Relaxed surfaces of V7Al4O16 (R-3m)

Miller indices refer to the conventional cell with roughly a = 5.8 Å, c = 28.1 Å. A slab's termination, or an adsorbate's site, needn't be the most stable one. Unless it was free, the lattice is the bulk crystal's, which may come from another functional.

A (0001) slab (8 Al, 32 O and 14 V atoms, net moment 2 μB), relaxed in r2SCAN:
54
Lattice="5.7945 0 0 2.8972 5.052 0 0 0 32.0206" pbc="T T F"
Al 2.919 4.896 7.614
O 1.486 0.701 7.808
O 4.365 0.705 7.812
O 2.929 3.207 7.796
O 5.836 3.231 7.98
V 4.316 2.348 8.918
V 1.469 2.363 8.865
V 5.806 4.901 8.872
O 2.848 1.488 10.145
O 5.778 1.497 10.11
O 7.232 4.036 10.117
O 4.303 4.055 10.095
Al 2.872 4.883 10.745
V 5.735 3.183 11.283
Al 2.868 1.481 11.928
O 4.342 2.309 12.513
O 1.399 2.351 12.514
O 5.801 4.831 12.503
O 2.886 4.861 12.51
V 5.799 1.452 13.747
V 4.33 4.007 13.715
V 7.275 4.011 13.752
O 1.496 0.641 14.714
O 4.353 0.625 14.726
O 2.91 3.108 14.726
O 5.821 3.147 14.881
Al 2.912 1.463 15.359
Al 5.809 3.145 16.662
O 2.923 1.462 17.14
O 5.808 1.5 17.295
O 4.393 3.968 17.306
O 7.251 3.984 17.295
V 1.433 0.601 18.306
V 4.378 0.598 18.269
V 2.902 3.156 18.273
O 1.445 2.3 19.508
O 4.296 2.258 19.506
O 2.886 4.799 19.511
O 5.801 4.829 19.518
Al 5.766 3.128 20.092
V 2.838 1.426 20.738
Al 2.872 4.777 21.276
O 1.406 0.554 21.926
O 4.335 0.572 21.904
O 2.881 3.111 21.911
O 5.745 3.12 21.876
V 1.418 2.261 23.103
V 5.806 4.759 23.148
V 4.366 2.246 23.155
O 2.939 1.378 24.04
O 5.826 1.402 24.224
O 4.383 3.907 24.213
O 7.262 3.904 24.209
Al 2.919 4.764 24.407
